Relaxed structures from a DFT study of the aqueous oxidation of the Ge-Si bond of Ge(OSiH3)3-SiH3 (a cluster model of SiGe under its native oxide) by H2O2; 3 further explicit waters, multistep oxidation

They can include metastable forms and fragments. Learned potentials proposed many of the starting structures.

The reactants' complex (1 Ge, 20 H, 8 O and 4 Si atoms, singlet), relaxed in B3LYP-D4 in a continuum of water:
33
pbc="F F F"
Si -1.171 0.03 2.514
O -0.549 -0.408 1.041
Ge -1.122 -0.397 -0.666
O -1.089 -2.138 -1.095
Si -0.766 -3.549 -0.307
O 0.288 0.227 -1.594
Si 1.412 -0.555 -2.533
Si -3.208 0.666 -1.139
O -0.954 2.566 -0.245
O -0.167 2.902 -1.405
O 2.991 1.341 0.452
O 1.021 2.889 1.497
O 2.154 -1.133 1.251
H -0.024 0.22 3.431
H -2.055 -1.043 3.03
H -1.945 1.287 2.396
H -1.552 -3.647 0.948
H 0.678 -3.649 0.023
H -1.141 -4.658 -1.215
H 0.766 -1.156 -3.724
H 2.099 -1.618 -1.763
H 2.388 0.473 -2.959
H -3.698 1.258 0.122
H -4.122 -0.4 -1.612
H -2.971 1.672 -2.193
H -0.281 2.668 0.492
H 0.163 2.009 -1.668
H 3.87 1.521 0.815
H 2.78 0.413 0.724
H 0.92 2.673 2.436
H 1.766 2.32 1.17
H 2.321 -1.841 0.61
H 1.194 -0.945 1.166

The products' complex (1 Ge, 20 H, 8 O and 4 Si atoms, singlet), relaxed in B3LYP-D4 in a continuum of water:
33
pbc="F F F"
Si -3.292 -0.936 -0.785
O -1.992 -0.844 0.235
Ge -0.419 -0.043 -0.025
O 0.976 -0.971 -0.692
Si 1.38 -2.575 -0.617
O -0.876 0.659 -1.668
Si -0.228 0.41 -3.152
Si -0.111 3.042 -0.006
O -0.103 1.551 0.711
O 0.087 -0.848 1.759
O 3.226 0.662 -0.187
O -1.686 -0.255 3.644
O 2.465 0.08 2.393
H -4.287 -1.791 -0.092
H -3.892 0.397 -1.033
H -2.934 -1.565 -2.079
H 0.164 -3.404 -0.436
H 2.318 -2.822 0.504
H 2.043 -2.922 -1.895
H -0.261 -1.023 -3.545
H -1.042 1.181 -4.126
H 1.177 0.886 -3.235
H -1.461 3.421 -0.487
H 0.855 3.117 -1.129
H 0.306 3.997 1.05
H 0.993 -0.521 2.06
H -0.569 -0.62 2.482
H 3.078 1.582 -0.455
H 2.462 0.167 -0.551
H -1.699 0.7 3.817
H -2.573 -0.453 3.301
H 2.825 0.336 1.507
H 3.071 -0.596 2.731

An intermediate (1 Ge, 20 H, 8 O and 4 Si atoms, singlet), relaxed in B3LYP-D4 in a continuum of water:
33
pbc="F F F"
Si -1.604 0.119 -3.888
O -1.426 0.171 -2.266
Ge -0.822 -0.882 -0.852
O -2.136 -0.262 0.356
Si -3.19 1.002 0.245
O 0.436 0.826 -0.34
Si 0.854 2.072 -1.386
Si 3.251 -1.105 -0.305
O 1.85 0.846 2.79
O 0.559 1.166 2.242
O 2.564 -1.163 1.199
O -1.062 -0.875 2.744
O 0.681 -2.849 1.945
H -3.044 0.045 -4.252
H -1.031 1.347 -4.498
H -0.915 -1.062 -4.477
H -4.223 0.768 -0.796
H -2.496 2.28 -0.052
H -3.87 1.131 1.56
H 1.933 2.84 -0.723
H 1.343 1.452 -2.633
H -0.296 2.96 -1.658
H 3.63 0.304 -0.557
H 4.471 -1.951 -0.349
H 2.308 -1.575 -1.348
H 2.175 0.12 2.184
H -1.68 -0.929 3.489
H 1.886 -1.863 1.444
H 0.529 0.963 0.659
H 0.014 -2.224 2.319
H -0.041 0.438 2.582
H -1.605 -0.701 1.93
H 0.958 -3.407 2.689

An intermediate (1 Ge, 20 H, 8 O and 4 Si atoms, singlet), relaxed in B3LYP-D4 in a continuum of water:
33
pbc="F F F"
Si 2.665 2.563 1.307
O 1.739 1.666 0.285
Ge 0.591 0.28 0.402
O -0.926 1.1 -0.255
Si -1.143 2.715 -0.597
O 1.105 -0.707 -1.032
Si 1.707 -0.233 -2.503
Si 0.34 -0.884 2.526
O -1.485 -1.222 2.012
O -2.361 -0.069 1.955
O -2.378 -0.725 -1.744
O 0.404 -3.344 -0.669
O -1.978 -2.602 -0.026
H 4.035 1.999 1.393
H 2.069 2.59 2.668
H 2.739 3.944 0.774
H -0.81 3.547 0.584
H -0.308 3.133 -1.746
H -2.576 2.88 -0.937
H 0.95 0.93 -3.026
H 3.141 0.128 -2.393
H 1.557 -1.386 -3.422
H -0.153 -0.019 3.631
H 0.371 -2.375 2.554
H 1.839 -0.661 2.757
H -1.794 -2.05 0.852
H -2.1 0.375 1.118
H -3.297 -0.42 -1.798
H -1.89 -0.01 -1.272
H 0.469 -3.819 -1.512
H 0.756 -2.439 -0.847
H -1.069 -2.982 -0.3
H -2.207 -1.903 -0.738

An intermediate (1 Ge, 20 H, 8 O and 4 Si atoms, singlet), relaxed in B3LYP-D4 in a continuum of water:
33
pbc="F F F"
Si -2.255 2.206 -0.868
O -1.722 0.741 -0.329
Ge -1.005 -0.727 -1.433
O -0.668 0.493 -2.828
Si -0.878 0.624 -4.435
O 0.778 -0.513 -0.709
Si 1.893 0.643 -1.077
Si -0.64 -3.713 1.692
O -0.071 -2.126 1.907
O 1.247 -2.034 1.308
O 0.834 1.776 2.677
O 2.601 -0.237 2.957
O -1.149 0.307 2.055
H -3.199 2.053 -2.003
H -2.977 2.852 0.26
H -1.153 3.11 -1.281
H -1.682 -0.505 -4.984
H -1.585 1.891 -4.764
H 0.432 0.636 -5.143
H 3.049 0.448 -0.163
H 1.369 2.017 -0.873
H 2.387 0.524 -2.472
H -1.966 -3.655 2.342
H 0.278 -4.649 2.374
H -0.731 -4.016 0.249
H -0.78 -0.62 2.044
H 1.067 -1.442 0.489
H 1.091 2.355 1.942
H 1.569 1.109 2.766
H 3.47 -0.081 2.557
H 2.178 -0.92 2.387
H -0.36 0.932 2.299
H -1.421 0.519 1.054
